Relaxed surfaces of Sr2MnO4 (I4/mmm)

Miller indices refer to the conventional cell with roughly a = 3.8 Å, c = 12.5 Å. A slab's termination, or an adsorbate's site, needn't be the most stable one. Unless it was free, the lattice is the bulk crystal's, which may come from another functional.

A (312) slab (10 Mn, 40 O and 20 Sr atoms, net moment 2 μB), relaxed in r2SCAN with the first 26 atoms held:
70
Lattice="6.7953 0 0 -2.5878 11.1915 0 0 0 27.1686" pbc="T T F"
O -0.526 3.391 11.471
O 1.578 8.987 11.471
Sr 3.034 0.136 11.72
O 5.013 5.779 11.694
Mn 0 5.109 12.058
O 1.783 4.439 12.423
Sr 3.761 10.082 12.397
O 5.217 1.232 12.645
O 0.526 6.827 12.645
Sr 4.086 3.573 12.894
O -0.731 9.216 12.868
Mn 1.052 8.546 13.233
Sr 0.605 2.327 13.571
O 2.834 7.875 13.597
O -0.526 4.668 13.82
O 1.578 10.264 13.82
O 2.909 1.461 14.042
Sr 5.138 7.009 14.068
Mn 4.692 0.791 14.407
Sr 1.657 5.763 14.746
O 6.474 0.12 14.771
O 5.217 2.509 14.994
O 0.526 8.105 14.994
O 3.961 4.897 15.217
Sr -0.605 10.446 15.242
Mn 5.743 4.227 15.581
Sr 3.769 7.5 7.905
O 0.526 4.426 7.966
O 2.828 9.943 7.967
Sr 4.282 0.85 8.305
O -0.801 6.648 8.356
Mn 0.914 5.958 8.624
O 2.835 5.444 8.837
O 1.598 7.776 9.046
O 6.307 1.979 9.089
Sr -1.975 10.877 9.087
Sr 5.149 4.444 9.323
O 0.37 10.262 9.332
Mn 2.108 9.419 9.615
Sr 1.608 3.288 9.986
O 3.935 8.736 10.062
O 2.669 11.132 10.346
O 3.936 2.32 10.359
O 0.594 5.58 10.351
Sr -0.545 7.921 10.544
Mn 5.773 1.659 10.841
O 0.757 1.005 11.237
Sr 2.725 6.686 11.235
Sr 2.64 9.188 15.94
O 0.709 3.548 16.001
O 4.163 0.417 16.116
O -0.575 5.907 16.184
Sr 2.971 2.6 16.352
O -1.838 8.362 16.418
Mn -0.006 7.652 16.869
Sr 6.373 1.352 17.075
O 1.725 6.881 17.109
O 0.49 9.339 17.435
O 5.266 3.753 17.452
Sr 4.042 6.2 17.457
O 1.89 0.488 17.676
Mn 1.134 11.046 17.958
O 2.9 10.463 18.182
Sr 0.545 5.043 18.369
O -0.699 7.169 18.498
Sr -1.677 9.558 18.612
O 4.264 1.66 18.733
O 2.946 4.171 18.671
Mn 4.404 3.334 18.945
O 5.44 3.922 20.051
